Relaxed structures from a DFT study of a vacancy of Ga in Ga2O3 (C2/m); on the Ga site with 4 O at a mean 1.84 Å

They can include metastable forms, forms that only their symmetry keeps from distorting, and reference structures, such as a clean host or a free molecule. Many lattices were held, and may come from another functional. Learned potentials proposed many of the starting structures, and made any amorphous part.

A supercell with the defect (67 Ga and 102 O atoms, net moment 3 μB), relaxed in HSE06:
169
Lattice="-3.3507 -4.5598 -11.2842 -1.3888 -12.1593 5.641 -10.8679 6.0797 -5.6454" pbc="T T T"
O -13.082 -4.571 -13.5
O -13.1 -1.499 -13.505
O -13.027 1.517 -13.444
Ga -10.164 -0.003 -12.957
Ga -10.145 -3.051 -12.942
O -9.148 -4.56 -12.656
O -9.179 -1.516 -12.659
Ga -13.404 -3.055 -12.359
Ga -13.425 -6.102 -12.332
Ga -13.42 -0.038 -12.279
O -11.516 -6.068 -11.662
O -11.52 -3.028 -11.668
O -11.525 0.025 -11.67
O -5.361 -4.553 -11.486
O -13.56 -7.597 -10.924
O -7.483 -6.089 -10.925
O -13.576 -4.565 -10.934
O -7.463 -3.026 -10.919
O -13.571 -1.52 -10.921
Ga -11.699 -7.599 -10.253
Ga -11.696 -4.561 -10.257
Ga -11.786 -10.634 -10.229
Ga -5.653 -6.057 -10.219
O -3.638 -6.063 -10.168
Ga -5.626 -3.054 -10.165
Ga -11.678 -1.521 -10.238
Ga -11.679 1.524 -10.216
O -9.792 -7.602 -9.91
O -9.792 -4.549 -9.915
O -9.776 -1.505 -9.922
O -9.768 1.528 -9.922
Ga -8.814 -9.13 -9.629
Ga -8.818 -6.075 -9.63
Ga -8.8 -3.034 -9.63
Ga -8.773 0.008 -9.628
O -12.034 -12.164 -9.083
O -12.043 -9.114 -9.08
O -5.869 -7.584 -9.075
O -12.021 -6.074 -9.09
O -12.028 -3.035 -9.091
O -5.928 -1.512 -9.056
O -12.018 0.005 -9.082
O -11.984 3.076 -9.071
O -5.993 -4.583 -9.001
O -8.334 -12.149 -7.861
O -8.338 -9.12 -7.855
O -8.351 -6.08 -7.858
O -8.347 -3.028 -7.852
O -8.348 0.02 -7.847
Ga -5.42 -10.685 -7.3
Ga -11.552 -9.118 -7.322
Ga -5.421 -7.615 -7.302
Ga -11.553 -6.073 -7.328
Ga -5.444 -4.565 -7.278
Ga -11.559 -3.023 -7.322
Ga -5.438 -1.517 -7.296
Ga -11.562 0.036 -7.302
Ga -11.614 3.118 -7.281
O -4.424 -6.076 -7.062
O -4.461 -12.223 -7.028
O -10.578 -10.637 -7.014
O -4.448 -9.141 -7.011
O -10.583 -7.599 -6.995
O -10.582 -4.547 -7.013
O -4.448 -3.047 -7.012
O -10.585 -1.498 -7.024
O -10.603 1.577 -7.024
O -10.581 4.577 -6.751
Ga -8.65 -13.672 -6.695
Ga -8.659 -10.642 -6.693
Ga -8.658 -7.6 -6.701
Ga -8.664 -4.555 -6.702
Ga -8.672 -1.507 -6.693
Ga -8.686 1.537 -6.682
Ga -2.567 -3.006 -6.645
O -6.788 -13.673 -6.015
O -6.767 -10.642 -6.009
O -12.91 -9.134 -6.024
O -6.766 -7.601 -6.017
O -12.899 -6.092 -6.04
O -6.782 -4.562 -5.992
O -6.782 -1.52 -6.007
O -6.772 1.511 -6.015
Ga -4.741 -16.575 -5.647
O -8.826 -12.149 -5.282
O -8.826 -9.112 -5.278
O -8.824 -6.084 -5.3
O -8.834 -3.037 -5.284
O -2.696 -1.504 -5.252
O -8.838 0.008 -5.283
O -8.785 3.023 -5.277
O -2.705 -4.546 -5.244
Ga -13.046 -7.622 -4.652
Ga -6.916 -12.183 -4.611
Ga -6.927 -9.136 -4.602
Ga -6.942 -6.086 -4.594
Ga -6.95 -3.037 -4.588
Ga -6.944 0.005 -4.599
Ga -6.925 3.032 -4.593
O -5.099 -15.275 -4.31
O -5.013 -12.228 -4.257
O -5.016 -9.15 -4.27
O -5.02 -6.094 -4.298
O -11.162 -4.558 -4.276
O -5.03 -3.041 -4.275
O -11.159 -1.501 -4.29
O -5.026 0.002 -4.274
O -11.138 1.573 -4.274
O -11.177 -7.587 -4.232
Ga -4.049 -13.814 -3.998
Ga -4.046 -10.694 -3.989
Ga -10.169 -9.114 -3.989
Ga -4.048 -7.622 -3.973
Ga -10.162 -6.071 -4.013
Ga -4.058 -4.567 -3.963
Ga -10.178 -3.021 -3.996
Ga -4.059 -1.52 -3.961
Ga -10.183 0.03 -3.989
Ga -10.123 3.108 -4.007
O -7.266 -10.655 -3.444
O -7.25 -7.615 -3.444
O -7.264 -4.565 -3.438
O -7.27 -1.513 -3.438
O -7.269 1.516 -3.43
O -9.614 -6.104 -2.289
O -3.615 -13.706 -2.207
O -3.584 -10.642 -2.212
O -9.733 -9.103 -2.212
O -3.583 -7.598 -2.204
O -3.591 -4.562 -2.2
O -9.684 -3.033 -2.237
O -3.57 -1.523 -2.201
O -3.571 1.526 -2.21
Ga -6.824 -10.647 -1.668
Ga -6.801 -7.602 -1.666
Ga -6.813 -4.563 -1.661
Ga -6.812 -1.503 -1.661
O -5.833 -12.164 -1.364
O -5.827 -9.131 -1.371
O -5.822 -6.081 -1.382
O -5.839 -3.036 -1.381
O -11.9 -4.634 -1.342
Ga -3.921 -12.16 -1.078
Ga -3.924 -9.117 -1.058
Ga -9.96 -7.577 -1.068
Ga -9.985 -4.574 -1.128
Ga -3.827 0.01 -1.059
Ga -3.918 -6.077 -1.032
Ga -3.945 -3.042 -1.041
O -2.037 -9.115 -0.378
O -8.129 -7.612 -0.363
O -2.034 -6.07 -0.359
O -8.149 -4.55 -0.372
O -2.085 -3.052 -0.365
O -10.249 -6.072 0.198
O -4.075 -10.662 0.374
O -4.089 -7.602 0.372
O -4.104 -4.568 0.378
Ga -2.179 -10.591 1
Ga -2.19 -4.545 1.044
Ga -2.207 -7.588 1.072
O -6.411 -9.122 1.369
O -6.466 -6.078 1.367
Ga -5.429 -10.638 1.663
Ga -5.455 -7.581 1.652
O -2.582 -12.149 2.156
O -2.513 -9.13 2.207
O -2.523 -6.065 2.209
Ga -2.077 -9.247 3.994
